Relaxed point defects in Sr2CuH5 (Ama2)

Each is one defect in a periodic cell, named by the atoms that it adds and removes. Nearby atoms may have rearranged, and its site needn't be the most stable one. Unless it was free, the lattice is the bulk crystal's, which may come from another functional.

One H vacancy (Cu10H49Sr20, charge +1), loosely relaxed in r2SCAN+rVV10:
79
Lattice="7.3013 -6.6055 2.2386 7.3013 6.6055 2.2386 -7.3013 0 8.9544" pbc="T T T"
H 4.172 2.133 1.523
H 5.426 -0.179 1.808
Cu 1.816 -1.419 1.958
Sr 5.467 -2.798 2.14
H 1.812 0.2 2.121
Cu 5.502 1.419 2.138
H 5.515 4.905 2.077
H 3.124 -2.038 2.672
H 4.178 -4.496 3.75
H 6.799 -4.467 3.687
H 5.545 1.486 3.722
H 9.137 -1.467 3.768
H 3.135 4.473 3.957
Sr 1.85 -3.729 4.239
H 1.822 1.684 4.242
H 9.142 1.73 4.193
H 5.577 -1.685 4.293
Sr -0.006 -0.025 4.317
Sr 3.676 -0.005 4.293
Cu 5.51 -5.156 4.384
Sr 9.119 -3.784 4.368
Sr 5.5 3.784 4.392
Sr 7.317 0.022 4.49
Sr 10.962 0.006 4.487
H 7.836 4.555 4.943
H 0.548 -2.109 5.781
H 3.132 -2.106 5.801
H 4.159 2.117 5.846
H -0.524 2.146 5.913
H 5.535 -5.067 5.963
H 1.832 0.151 6.145
H 6.776 2.091 6.081
H 7.829 -2.128 6.201
H -1.815 -0.169 6.319
H 5.451 -0.184 6.342
H 12.828 -0.161 6.344
H 1.816 -4.84 6.527
Cu 1.835 -1.431 6.493
H 9.133 0.198 6.49
Sr 1.829 2.686 6.48
H 5.363 4.921 6.539
Sr 3.694 -6.49 6.634
Sr 5.45 -2.786 6.586
Cu -1.786 1.433 6.617
Cu 5.39 1.42 6.614
Cu 9.135 -1.403 6.818
H 1.807 -1.524 8.073
H -1.77 1.508 8.2
H 5.311 1.529 8.191
H 4.166 -4.474 8.257
H 9.118 -1.471 8.497
H 1.839 1.586 8.63
Cu 1.785 5.176 8.671
Sr 1.801 -3.782 8.838
H -1.872 -1.726 8.764
H 5.526 -1.698 8.773
Sr -3.621 0.041 8.819
Sr 7.225 0.142 8.798
Sr -1.846 3.793 8.844
Sr 5.549 3.802 8.803
H 0.611 4.126 8.771
Sr 3.647 -0.06 8.893
Sr -0.017 -0.038 8.887
H 3.185 4.46 8.894
H -0.516 2.102 10.384
H 4.177 2.111 10.377
H 0.521 -2.152 10.474
H 3.106 -2.154 10.455
H 6.771 2.137 10.453
H 1.821 0.152 10.734
H 5.504 -0.173 10.798
Sr 1.837 2.714 10.804
H 9.01 0.153 10.946
H 1.838 -4.929 11.003
Cu 1.818 -1.428 11.13
Cu 5.451 1.432 11.099
H 1.797 5.03 11.53
H 5.408 1.523 12.678
Sr 7.262 0.082 13.318

One Sr vacancy (Cu10H50Sr19, charge -2), loosely relaxed in r2SCAN+rVV10:
79
Lattice="7.3013 -6.6055 2.2386 7.3013 6.6055 2.2386 -7.3013 0 8.9544" pbc="T T T"
H 3.168 -2.165 1.577
H 4.177 2.04 1.638
H 5.519 -0.208 1.892
H 1.952 0.148 2.08
H 5.138 4.654 2.096
Sr 5.501 -2.817 2.192
Cu 5.526 1.39 2.223
Cu 1.896 -1.475 2.299
H 4.161 -4.426 3.811
H 9.281 -1.452 3.773
H 5.572 1.476 3.802
H 1.92 -1.499 3.893
H 3.112 4.397 3.947
H 6.691 -4.185 4.107
H 7.969 4.165 4.109
H 5.469 -1.645 4.323
H 9.213 1.623 4.312
H 1.805 1.715 4.316
Sr 5.545 3.823 4.345
Sr 1.789 -3.815 4.36
Sr 9.145 -3.806 4.356
Sr -0.007 -0.005 4.377
Sr 3.67 0.041 4.44
Cu 5.435 -5.122 4.527
Sr 7.372 -0.018 4.469
Sr 11.155 0.018 4.504
H 0.498 -2.126 5.971
H 7.825 -2.11 5.953
H -0.525 2.135 6.041
H 4.191 2.139 5.992
H 6.797 2.098 5.988
H 5.405 -5.109 6.123
H 3.137 -2.132 6.073
H -1.818 -0.171 6.283
H 5.467 -0.178 6.32
H 1.823 0.166 6.33
H 9.2 0.162 6.316
H 1.797 -4.924 6.534
H 5.498 4.883 6.537
Sr 5.505 -2.809 6.596
H 12.67 -0.145 6.55
Sr 1.818 2.824 6.589
Cu 1.794 -1.434 6.67
Cu 9.094 -1.418 6.681
Cu -1.849 1.417 6.668
Cu 5.491 1.414 6.659
H 3.138 4.434 8.091
H 5.477 1.494 8.237
H 0.525 4.437 8.221
H 4.16 -4.439 8.252
H 1.745 -1.519 8.255
H 9.001 -1.462 8.257
H -1.907 1.452 8.26
H 1.796 1.687 8.743
H -1.851 -1.681 8.788
H 5.477 -1.684 8.766
Sr 5.457 3.815 8.844
Sr 1.781 -3.86 8.905
Sr -0.047 0.012 8.927
Sr 3.628 0.002 8.906
Sr 10.935 -0.023 8.89
Sr -1.868 3.794 8.877
Cu 1.879 5.116 8.879
Sr -3.803 -0.002 8.997
Sr 7.267 0.02 9.069
H 3.13 -2.051 10.378
H 4.13 2.174 10.383
H 6.729 2.178 10.413
H 1.904 4.996 10.447
H -0.514 2.122 10.468
H 0.532 -2.137 10.572
H 1.773 0.193 10.749
H 5.342 -0.123 10.782
H 9.215 0.12 10.771
H 2.212 -4.653 11.067
Cu 1.857 -1.386 11.148
Cu 5.41 1.497 11.126
Sr 1.818 2.782 11.137
H 5.508 1.574 12.696

One Sr vacancy (Cu10H50Sr19, charge -1, atomic moments summing to 0.7 μB), loosely relaxed in r2SCAN+rVV10:
79
Lattice="7.3013 -6.6055 2.2386 7.3013 6.6055 2.2386 -7.3013 0 8.9544" pbc="T T T"
H 3.154 -2.153 1.576
H 4.176 2.018 1.632
H 5.52 -0.211 1.857
H 5.12 4.63 2.123
Sr 5.516 -2.804 2.153
H 1.995 0.129 2.176
Cu 5.542 1.383 2.195
Cu 1.842 -1.466 2.264
H 9.275 -1.443 3.733
H 4.181 -4.432 3.766
H 5.596 1.475 3.775
H 1.846 -1.457 3.876
H 3.119 4.41 3.961
H 6.688 -4.115 4.242
Sr 1.813 -3.853 4.334
H 5.463 -1.641 4.287
H 9.219 1.618 4.288
H 1.816 1.721 4.297
H 8.009 4.025 4.33
Sr 9.177 -3.764 4.358
Sr -0.044 0.05 4.375
Sr 3.695 0.068 4.418
Sr 5.511 3.801 4.358
H 5.395 6.466 4.353
Cu 5.456 -5.127 4.499
Sr 7.376 -0.024 4.456
Sr 11.157 0.012 4.487
H 0.485 -2.147 5.942
H 3.147 -2.148 6.004
H 7.842 -2.091 5.951
H -0.515 2.138 6.006
H 4.192 2.132 5.997
H 6.796 2.095 5.994
H 5.374 -5.113 6.102
H -1.805 -0.164 6.307
H 5.456 -0.184 6.301
H 1.814 0.174 6.306
H 9.211 0.17 6.334
H 1.795 -4.926 6.538
H 5.474 4.888 6.544
Sr 5.516 -2.79 6.57
Cu 1.801 -1.436 6.56
Cu -1.849 1.44 6.633
Sr 1.824 2.824 6.599
Cu 9.104 -1.408 6.696
Cu 5.493 1.401 6.658
H -0.567 -4.425 8.196
H 4.157 -4.424 8.228
H 1.764 -1.531 8.152
H -1.894 1.477 8.225
H 5.482 1.478 8.238
H 9.008 -1.456 8.277
H 0.513 4.425 8.254
H 3.113 4.43 8.252
H 1.928 -6.47 8.607
H 1.813 1.677 8.723
H -1.852 -1.678 8.763
H 5.485 -1.689 8.756
Sr 5.464 3.792 8.847
Sr 1.782 -3.86 8.91
Sr -0.038 0.016 8.884
Sr 3.638 -0.006 8.904
Sr 10.924 -0.032 8.926
Sr -1.868 3.811 8.889
Sr -3.775 0.013 8.951
Cu 1.816 5.135 8.96
Sr 7.256 0.015 9.095
H 3.128 -2.06 10.353
H -0.507 2.118 10.433
H 4.147 2.176 10.437
H 0.532 -2.136 10.526
H 1.721 5.075 10.555
H 1.772 0.188 10.71
H 5.334 -0.135 10.802
H 2.201 -4.653 11.085
Cu 1.851 -1.39 11.106
Sr 1.828 2.738 11.089
Cu 5.428 1.477 11.154
H 5.574 1.541 12.729

One interstitial H atom (Cu10H51Sr20, charge -1), loosely relaxed in r2SCAN+rVV10:
81
Lattice="7.3013 -6.6055 2.2386 7.3013 6.6055 2.2386 -7.3013 0 8.9544" pbc="T T T"
Sr -0.019 -0.002 0.03
H 4.165 2.148 1.531
H 5.512 -0.157 1.794
Sr 5.453 -2.796 1.936
H 1.812 0.194 1.874
H 3.092 -2.114 2.043
H 5.463 4.904 2.094
Cu 5.467 1.435 2.175
Cu 1.7 -1.364 2.292
H 4.139 -4.485 3.759
H 6.761 -4.475 3.787
H 9.177 -1.475 3.805
H 5.433 1.459 3.761
H 3.122 4.448 3.781
H 7.804 4.483 3.78
H 1.607 -1.413 3.872
H 5.474 -1.701 4.224
Sr 1.806 -3.76 4.331
H 1.779 1.697 4.295
H 9.137 1.702 4.292
Cu 5.442 -5.164 4.434
Sr 9.121 -3.804 4.35
Sr 3.604 -0.028 4.398
Sr 7.304 0.013 4.401
Sr 5.477 3.781 4.38
Sr 10.952 0.017 4.468
Sr -0.102 0.036 4.569
H 4.164 2.118 5.939
H 5.423 -5.102 6.021
H 3.117 -2.11 5.955
H 7.804 -2.138 5.994
H 6.778 2.102 5.955
H 0.492 -2.153 6.101
H -0.552 2.135 6.073
H 5.463 -0.179 6.326
H 1.801 0.187 6.347
H 9.099 0.165 6.314
H -1.945 -0.157 6.388
H 12.743 -0.17 6.369
H 1.819 -4.887 6.503
Sr 5.45 -2.798 6.582
Cu 9.114 -1.432 6.648
Cu 5.458 1.43 6.64
Sr 1.859 2.824 6.593
H 5.421 4.897 6.577
Cu 1.831 -1.415 6.673
Cu -1.89 1.448 6.709
H 9.116 -1.484 8.23
H 5.467 1.531 8.221
H 0.501 4.436 8.154
H 3.077 4.493 8.216
H 4.132 -4.42 8.273
H 1.892 -1.47 8.262
H -1.854 1.48 8.293
H 5.498 -1.714 8.745
H -3.29 -2.434 8.787
H -1.152 -1.765 8.762
H 1.963 1.748 8.766
Sr 1.727 -3.779 8.856
Sr -3.642 -0.097 8.918
Sr 3.702 -0.024 8.946
Sr 7.293 0.014 8.884
Sr 10.918 0.006 8.948
Sr -1.795 3.793 8.871
Cu 1.744 5.191 8.866
Sr 0.1 0.115 8.961
Sr 5.379 3.802 9.043
H 3.163 -2.139 10.51
H 4.136 1.79 10.526
H 6.755 2.056 10.481
H 1.692 5.149 10.455
H 0.563 -2.155 10.621
H -0.496 2.177 10.55
H 9.086 0.179 10.748
H 5.589 -0.295 10.808
H 1.864 0.176 10.832
H 1.831 -4.952 11.005
Sr 2.021 2.873 11.114
Cu 1.878 -1.416 11.175
Cu 5.519 1.281 11.162
H 5.5 1.446 12.733

One interstitial Sr atom (Cu10H50Sr21, charge +2), loosely relaxed in r2SCAN+rVV10:
81
Lattice="7.3013 -6.6055 2.2386 7.3013 6.6055 2.2386 -7.3013 0 8.9544" pbc="T T T"
H 3.065 -2.184 1.539
H 1.538 0.15 1.931
H 4.153 2.175 1.856
H 5.583 -0.138 2.042
Sr 5.446 -2.832 2.126
Cu 1.812 -1.435 2.246
H 5.476 4.869 2.151
Cu 5.575 1.503 2.332
H 6.821 -4.403 3.472
H 9.152 -1.601 3.692
H 2.096 -1.372 3.8
H 5.649 1.561 3.914
H 4.127 -4.512 3.983
Sr 0.06 -0.067 4.233
H 9.139 1.671 4.21
H 7.773 4.328 4.243
Cu 5.655 -5.062 4.32
H 5.478 -1.706 4.316
Sr 10.918 -0.065 4.335
Sr 7.358 -0.068 4.363
H 1.828 1.656 4.4
Sr 8.984 -3.807 4.457
Sr 5.32 3.841 4.494
Sr 3.753 0.06 4.661
H 0.616 -1.986 5.566
H 5.788 -4.955 5.905
H 10.395 -2.084 5.892
H 7.791 -2.13 6.012
H 3.107 -2.351 6.141
H 4.13 2.082 6.169
H 5.674 -0.1 6.32
H 9.122 0.152 6.319
H 12.753 -0.087 6.38
H 6.628 2.566 6.421
Sr 9.038 2.914 6.357
H 1.359 -4.762 6.466
Sr -2.933 -0.932 6.514
H -0.816 0.251 6.481
Sr 5.486 -2.721 6.624
Cu 1.796 -1.548 6.638
Cu 9.114 -1.481 6.645
H 2.038 0.057 6.643
H -0.745 2.939 6.584
H 5.134 5.306 6.572
Cu -1.637 1.634 6.654
Sr 1.75 2.71 6.688
Cu 5.512 1.462 6.771
Sr -0.812 -3.384 6.884
H 4.314 -4.954 7.954
H 1.086 -2.031 7.992
H -2.3 1.323 8.092
H 9.278 -1.543 8.225
Sr 10.817 0.471 8.166
H 5.508 1.286 8.362
H -1.931 -1.608 8.569
H 2.702 3.956 8.582
H 0.182 4.774 8.666
H 5.242 -1.642 8.776
H 1.7 1.642 8.822
Sr 2.123 -3.98 8.947
Sr 7.249 -0.257 8.946
Sr 3.562 0.052 8.941
Sr -1.961 3.778 8.916
Sr -0.019 0.017 8.97
Cu 1.666 5.161 8.966
Sr -3.701 0.073 9.554
H 3.076 -2.14 10.331
H 0.469 -2.169 10.427
H 9.434 -0.041 10.441
H -0.548 2.148 10.415
H 4.362 2.276 10.477
H 2.068 5.37 10.488
H 5.215 -0.249 10.942
H 1.782 0.12 10.851
H 7.021 1.654 10.938
Sr 1.843 2.855 11.001
H 1.921 -4.961 11.121
Cu 1.79 -1.506 11.071
Cu 5.424 1.328 11.228
H 5.337 1.466 12.808
Sr 7.24 0.009 13.327

One interstitial Sr atom (Cu10H50Sr21, charge +1, atomic moments summing to 0.3 μB), loosely relaxed in r2SCAN+rVV10:
81
Lattice="7.3013 -6.6055 2.2386 7.3013 6.6055 2.2386 -7.3013 0 8.9544" pbc="T T T"
H 3.066 -2.165 1.523
H 1.527 0.151 1.925
H 4.147 2.19 1.879
H 5.577 -0.123 2.049
Sr 5.45 -2.836 2.103
Cu 1.807 -1.434 2.235
H 5.462 4.865 2.157
Cu 5.578 1.518 2.34
H 6.805 -4.421 3.441
H 9.178 -1.617 3.692
H 2.07 -1.375 3.792
H 5.639 1.553 3.922
H 4.113 -4.56 3.968
Sr 1.754 -3.704 4.139
Sr 0.016 -0.11 4.246
H 9.147 1.676 4.202
H 7.769 4.33 4.217
Cu 5.647 -5.074 4.317
H 5.467 -1.718 4.299
Sr 7.354 -0.068 4.351
Sr 10.912 -0.076 4.363
H 1.797 1.634 4.4
Sr 8.957 -3.827 4.463
Sr 5.315 3.829 4.519
Sr 3.739 0.053 4.64
H 0.667 -2.007 5.566
H 5.811 -4.94 5.893
H 7.774 -2.123 5.901
H 10.385 -2.095 5.94
H 3.148 -2.314 6.113
H 4.148 2.072 6.11
H 5.664 -0.125 6.296
H 9.114 0.137 6.306
H 12.769 -0.106 6.397
H 6.667 2.494 6.36
H 1.37 -4.769 6.455
H -0.764 0.28 6.485
Sr 5.51 -2.713 6.641
Cu 1.828 -1.55 6.647
Cu 9.062 -1.497 6.633
Sr -2.942 -0.858 6.623
H -0.701 2.994 6.614
H 5.086 5.315 6.601
H 2.086 0.056 6.662
Cu 5.514 1.44 6.749
Cu -1.567 1.67 6.675
Sr 1.8 2.71 6.693
Sr -0.818 -3.367 6.867
H 4.368 -4.888 7.964
H 1.101 -2.021 7.993
H -2.152 1.306 8.147
H 9.161 -1.563 8.208
Sr 10.798 0.428 8.175
H 5.498 1.282 8.343
H 2.715 3.97 8.572
H -1.919 -1.598 8.659
H 0.139 4.838 8.747
H 5.239 -1.634 8.785
H 1.704 1.641 8.828
Sr 2.095 -4.028 8.923
Sr 3.565 0.054 8.941
Sr -1.974 3.765 8.912
Cu 1.66 5.153 8.931
Sr 7.227 -0.238 8.977
Sr -0.009 0.018 8.986
Sr -3.708 0.131 9.533
H 3.063 -2.162 10.298
H 9.416 -0.06 10.379
H 0.457 -2.141 10.451
H -0.532 2.175 10.45
H 4.35 2.271 10.473
H 2.086 5.388 10.459
H 1.797 0.118 10.863
H 6.988 1.646 10.945
H 5.181 -0.26 10.959
Sr 1.865 2.873 10.974
H 1.87 -4.941 11.129
Cu 1.807 -1.512 11.074
Cu 5.392 1.32 11.233
H 5.309 1.456 12.814
Sr 7.24 0 13.304

One interstitial Cu atom (Cu11H50Sr20, charge +1), loosely relaxed in r2SCAN+rVV10:
81
Lattice="7.3013 -6.6055 2.2386 7.3013 6.6055 2.2386 -7.3013 0 8.9544" pbc="T T T"
H 3.122 -2.177 1.496
H 4.202 2.137 1.629
H 5.465 -0.177 1.924
H 1.83 0.16 1.859
H 5.489 4.916 2.041
Sr 5.478 -2.803 2.133
Sr 7.284 -6.596 2.241
Cu 1.888 -1.422 2.218
Cu 5.526 1.427 2.229
H 4.199 -4.468 3.691
H 6.787 -4.485 3.794
H 1.999 -1.488 3.788
H 9.072 -1.479 3.79
H 5.676 1.52 3.807
H 7.794 4.502 3.962
H 1.841 1.674 4.247
Sr 9.155 -3.822 4.336
Sr 0.044 0.005 4.325
Cu 5.453 -5.191 4.4
Sr 1.919 -3.809 4.4
H 5.487 -1.703 4.378
Sr 3.709 0.047 4.434
Sr 10.946 0.001 4.421
H 9.07 1.635 4.434
Sr 5.424 3.826 4.379
Sr -3.605 -0.025 4.501
Sr 7.301 -0.031 4.638
H 0.692 -2.066 5.633
H 4.154 2.142 5.731
H 5.441 -5.155 5.98
H 10.423 -2.136 5.955
H -0.501 2.088 5.981
H 7.842 -2.146 6.147
H 3.213 -2.075 6.27
H -1.77 -0.197 6.314
H 12.767 -0.183 6.31
H 1.865 0.17 6.41
H 9.145 0.162 6.413
Sr 1.833 2.76 6.488
H 5.521 4.927 6.536
H 1.831 -4.937 6.573
Sr 5.531 -2.908 6.628
Sr -1.362 -2.654 6.622
Cu 1.767 -1.434 6.628
H 5.385 -0.102 6.626
H 6.735 2.17 6.569
Cu 9.191 -1.437 6.714
Cu -1.785 1.387 6.673
Cu 5.245 1.536 6.758
H 0.536 4.395 8.132
H 4.206 -4.511 8.244
H 1.425 -1.674 8.152
H 9.226 -1.509 8.299
H -1.85 1.456 8.254
H 4.755 1.82 8.289
H 3.237 4.185 8.488
H 5.535 -1.803 8.778
H -1.701 -1.651 8.812
Sr 3.594 -0.354 8.799
Sr 1.842 -3.908 8.877
Sr -3.652 -0.113 8.903
Sr 7.283 -0.028 8.871
H 2.083 1.738 8.852
Sr -1.783 3.767 8.853
Cu 1.793 5.003 8.943
Sr -0.012 0.06 9.023
Cu 3.457 2.604 9.029
H -0.535 2.138 10.406
H 6.79 2.061 10.366
H 0.524 -2.203 10.506
H 3.091 -2.235 10.54
H 1.68 5.037 10.53
H 4.145 2.512 10.574
H 5.332 -0.137 10.664
H 9.248 -0.002 10.827
H 1.864 0.127 10.786
H 1.851 -4.989 11.014
Cu 5.414 1.453 11.015
Cu 1.792 -1.451 11.16
Sr 1.649 2.792 11.335
H 5.45 1.502 12.612

One interstitial Cu atom (Cu11H50Sr20, charge +2, atomic moments summing to 0.8 μB), relaxed in r2SCAN+rVV10:
81
Lattice="7.3013 -6.6055 2.2386 7.3013 6.6055 2.2386 -7.3013 0 8.9544" pbc="T T T"
H 3.133 -2.202 1.493
H 4.199 2.129 1.677
H 1.816 0.158 1.844
H 5.464 -0.181 1.948
H 5.487 4.925 2.026
Sr 5.494 -2.783 2.14
Cu 1.875 -1.43 2.141
Cu 5.531 1.417 2.258
H 4.198 -4.465 3.654
H 6.796 -4.495 3.728
H 1.983 -1.502 3.712
H 3.114 4.463 3.749
H 9.062 -1.485 3.8
H 5.688 1.511 3.846
H 7.782 4.489 3.902
H 1.848 1.661 4.228
Cu 5.464 -5.179 4.35
Sr 9.144 -3.81 4.327
Sr 0.037 0.004 4.3
Sr 1.941 -3.803 4.418
H 5.483 -1.714 4.39
Sr 3.707 0.024 4.425
Sr 10.94 -0.025 4.44
Sr 5.408 3.844 4.365
Sr -3.586 -0.007 4.499
H 9.047 1.615 4.471
Sr 7.289 -0.08 4.667
H 0.702 -2.036 5.592
H 4.155 2.151 5.79
H 5.44 -5.134 5.928
H -0.517 2.076 5.934
H 7.837 -2.165 6.236
H 3.213 -2.068 6.229
H -1.78 -0.197 6.314
H 12.788 -0.175 6.29
H 1.876 0.182 6.398
H 9.139 0.162 6.481
Sr 1.795 2.741 6.457
H 5.523 4.936 6.521
H 1.839 -4.937 6.606
Sr 5.505 -2.894 6.641
Sr -1.334 -2.625 6.6
Cu 1.779 -1.422 6.593
H 5.381 -0.106 6.674
Cu -1.778 1.384 6.668
H 6.756 2.159 6.722
Cu 9.195 -1.438 6.752
Cu 5.264 1.529 6.782
H 1.41 -1.681 8.109
H -1.808 1.46 8.249
H 0.519 4.372 8.191
H 4.202 -4.51 8.264
H 9.236 -1.504 8.35
H 4.715 1.829 8.321
H 3.278 4.195 8.419
H 5.531 -1.799 8.799
H -1.692 -1.652 8.809
Sr 3.568 -0.371 8.791
H 2.087 1.745 8.841
Sr 1.847 -3.88 8.888
Sr -3.609 -0.088 8.908
Sr 7.289 -0.027 8.858
Sr -1.822 3.755 8.86
Cu 1.836 4.97 8.928
Sr 0.005 0.052 9.033
Cu 3.431 2.649 9.031
H -0.543 2.138 10.427
H 6.789 2.078 10.377
H 0.529 -2.189 10.498
H 3.088 -2.227 10.542
H 1.782 5.007 10.514
H 4.13 2.564 10.564
H 5.328 -0.117 10.663
H 1.878 0.134 10.8
H 9.227 -0.02 10.898
Cu 5.367 1.485 10.95
H 1.859 -4.996 11.01
Cu 1.793 -1.447 11.167
Sr 1.64 2.743 11.358
H 5.392 1.512 12.544
Sr 7.285 0.001 13.38

H in place of one Sr atom (Cu10H51Sr19, charge -1), loosely relaxed in r2SCAN+rVV10:
80
Lattice="7.3013 -6.6055 2.2386 7.3013 6.6055 2.2386 -7.3013 0 8.9544" pbc="T T T"
H 1.151 -0.674 0.87
H 3.14 -2.057 1.515
H 1.301 -0.09 1.492
H 4.065 1.855 1.675
H 5.552 -0.244 1.861
H 4.999 4.571 2.119
Sr 5.512 -2.794 2.183
Cu 1.739 -1.583 2.161
Cu 5.495 1.342 2.197
H 1.811 -1.244 3.677
H 4.207 -4.403 3.777
H 9.291 -1.326 3.769
H 5.568 1.483 3.78
H 3.104 4.394 4.022
H 6.744 -4.163 4.19
H 1.806 1.667 4.175
H 7.979 3.851 4.19
Sr 1.819 -3.777 4.326
Sr 9.206 -3.635 4.333
H 5.472 -1.621 4.308
H 9.276 1.624 4.273
H 5.479 6.475 4.294
Sr 5.514 3.818 4.376
Cu 5.471 -5.11 4.524
Sr 7.376 0.027 4.479
Sr -0.098 0.077 4.468
Sr 3.703 0.07 4.478
Sr 11.206 0.059 4.504
H 0.503 -2.08 5.877
H 3.119 -2.076 5.916
H 7.825 -2.058 5.973
H -0.543 2.145 6.021
H 6.796 2.123 6.04
H 4.184 2.157 5.976
H 5.331 -5.084 6.119
H 5.454 -0.157 6.323
H 1.809 0.196 6.309
H 9.225 0.201 6.343
H -1.869 -0.149 6.372
H 1.792 -4.869 6.535
Sr 5.487 -2.772 6.576
Cu 1.795 -1.419 6.604
Sr 1.829 2.852 6.571
H 5.459 4.917 6.559
Cu 9.098 -1.378 6.699
Cu 5.473 1.434 6.665
Cu -1.876 1.461 6.682
H 1.773 -1.559 8.186
H 5.431 1.492 8.241
H 0.514 4.445 8.182
H 3.124 4.443 8.232
H 4.121 -4.419 8.295
H 9.001 -1.434 8.277
H -1.865 1.508 8.272
H 1.8 1.694 8.708
H -1.812 -1.701 8.763
H 5.477 -1.677 8.76
Sr -3.717 -0.024 8.834
Sr 5.487 3.789 8.828
Sr -0.022 0.015 8.904
Sr 3.628 -0.004 8.901
Sr 10.897 -0.007 8.91
Sr -1.825 3.839 8.885
Cu 1.81 5.132 8.909
Sr 1.734 -3.875 8.959
Sr 7.256 0.05 9.025
H 3.126 -2.093 10.434
H 4.152 2.178 10.413
H 6.73 2.176 10.378
H -0.555 2.118 10.456
H 1.722 5.051 10.484
H 0.548 -2.149 10.624
H 1.78 0.199 10.678
H 5.352 -0.122 10.79
H 9.203 0.135 10.796
H 2.106 -4.767 11.134
Cu 1.864 -1.353 11.138
Cu 5.436 1.495 11.138
Sr 1.827 2.732 11.055
H 5.62 1.572 12.701

Sr in place of one H atom (Cu10H49Sr21, charge +1), relaxed in r2SCAN+rVV10:
80
Lattice="7.3013 -6.6055 2.2386 7.3013 6.6055 2.2386 -7.3013 0 8.9544" pbc="T T T"
H 4.989 4.758 1.952
Cu 2.271 -1.64 2.109
Sr 0.705 0.726 2.12
H 2.913 -3.158 2.242
Sr 5.349 -2.66 2.152
H 5.801 -0.044 2.161
Cu 5.452 1.537 2.157
Sr 2.769 3.299 2.304
H 1.471 -1.239 3.549
H 4.664 2.01 3.476
H 8.026 4.857 3.538
H 9.195 -1.298 3.848
H 6.374 -4.029 4.015
H 1.703 1.596 4.132
H 3.338 4.864 4.149
H 8.842 1.561 4.289
H 3.797 -4.967 4.448
Sr 1.696 -3.769 4.39
H 5.369 -1.678 4.352
Sr 5.722 3.929 4.418
Cu 5.344 -5.194 4.458
Sr 7.219 -0.103 4.453
Sr 3.641 -0.027 4.47
Sr 10.895 0.257 4.495
Sr -0.018 -0.129 5.121
H 6.738 2.121 5.808
H 3.115 -2.164 5.923
H 5.842 -5.433 5.975
H 7.979 -2.274 5.991
H 13.061 -0.036 5.962
H -0.555 2.174 6.006
H 4.151 2.187 5.972
H 0.515 -2.188 6.377
H -2.1 -0.153 6.389
H 5.446 -0.129 6.375
H 8.872 0.225 6.423
Sr 5.499 -2.903 6.508
H 1.968 0.126 6.536
H 1.823 -4.88 6.609
Cu 5.474 1.501 6.589
Sr 1.821 2.839 6.571
H 5.598 4.934 6.625
Cu 9.078 -1.351 6.722
Cu -1.84 1.445 6.7
Cu 1.955 -1.522 6.817
H 3.174 4.435 7.912
H 5.551 1.6 8.164
H 9.016 -1.458 8.302
H -1.552 1.39 8.252
H 2.045 -1.573 8.396
H 0.462 4.595 8.358
H 4.147 -4.328 8.556
Sr -1.885 3.711 8.611
H 5.494 -1.679 8.671
Sr -3.578 0.031 8.728
H -1.743 -1.636 8.821
Sr 7.285 0.049 8.83
Sr 10.932 0.012 8.831
Sr 3.731 0.085 8.83
H 1.847 1.743 8.793
Cu 1.997 5.071 8.769
Sr 5.329 3.807 8.928
Sr 1.676 -3.842 8.972
Sr 0.127 -0.027 9.134
H -2.978 1.997 10
H 2.126 4.916 10.334
H 6.752 2.103 10.375
H 4.17 2.131 10.471
H 0.508 -2.067 10.619
H -0.535 2.405 10.675
H 5.512 -0.163 10.781
H 2.073 0.107 10.762
H 3.006 -2.57 10.854
H 9.146 0.112 10.884
Cu 5.481 1.463 11.123
H 1.496 -5.241 11.155
Cu 1.9 -1.449 11.206
Sr 1.876 2.747 11.188
Sr 7.192 -0.475 12.684
H 5.612 1.535 12.705

Sr in place of one H atom (Cu10H49Sr21, charge +3), relaxed in r2SCAN+rVV10:
80
Lattice="7.3013 -6.6055 2.2386 7.3013 6.6055 2.2386 -7.3013 0 8.9544" pbc="T T T"
H 3.878 1.846 1.444
H 3.106 -1.786 1.472
H 5.399 -0.219 1.852
Sr 1.278 0.126 1.853
H 5.24 4.915 1.982
Sr 5.391 -2.753 2.196
Cu 1.896 -2.576 2.192
Cu 5.24 1.357 2.182
H 7.866 4.436 3.547
H 1.671 -1.637 3.564
H 5.247 1.512 3.764
H 6.026 6.463 3.823
H 6.998 -4.368 3.907
H 9.143 -1.077 3.853
H 1.773 1.331 3.872
H 4.317 -4.559 4.078
Sr 9.26 -3.31 4.349
Sr 5.569 3.816 4.349
Cu 5.757 -5.269 4.445
H 5.516 -1.672 4.364
Sr 7.214 0.14 4.449
H 9.295 2.392 4.433
Sr -3.62 0.021 4.484
Sr 3.693 -0.091 4.643
Sr 10.956 0.19 4.603
Sr 1.787 -3.85 4.745
Sr -0.039 -0.132 4.89
H 5.704 -5.318 6.026
H -0.471 2.114 5.965
H 6.788 2.185 6.01
H 3.158 -2.171 6.136
H 7.869 -2.05 6.085
H 4.145 2.112 6.073
H 0.542 -2.194 6.236
H 10.521 -1.945 6.154
H 5.511 -0.152 6.409
H 1.898 0.135 6.446
H 9.089 0.283 6.392
H -1.923 -0.161 6.483
Sr 5.554 -2.894 6.578
Sr 1.821 2.859 6.621
H 5.497 4.911 6.569
Cu 9.145 -1.313 6.738
Cu -1.776 1.491 6.689
Cu 5.508 1.47 6.682
H 1.824 -4.973 6.759
Cu 1.873 -1.468 6.817
H 9.135 -1.431 8.325
H -1.656 1.51 8.262
H 5.543 1.499 8.259
H 4.168 -4.464 8.368
H 1.857 -1.504 8.398
H 3.107 4.402 8.36
H 0.417 4.552 8.548
Sr -3.452 -0.055 8.607
H 1.754 1.665 8.667
H -1.739 -1.77 8.789
H 5.456 -1.749 8.768
Sr 3.667 0.038 8.846
Sr -1.978 3.751 8.807
Sr 7.256 -0.03 8.879
Sr 5.463 3.751 8.856
Cu 1.862 5.218 8.906
Sr 1.779 -3.787 8.962
Sr 0.009 -0.029 9.054
H 4.076 2.205 10.233
H 1.809 5.311 10.542
H 6.779 1.987 10.595
H -0.716 2.141 10.59
H 1.889 0.292 10.733
H 2.958 -2.33 10.836
H 0.473 -2.032 10.781
H 5.358 -0.12 10.794
H 9.093 0.194 10.837
Sr 1.78 2.856 10.754
Cu 5.273 1.536 11.037
H 1.696 -5.181 11.111
Cu 1.825 -1.237 11.212
Sr 7.01 -0.07 12.606
H 5.273 1.627 12.63
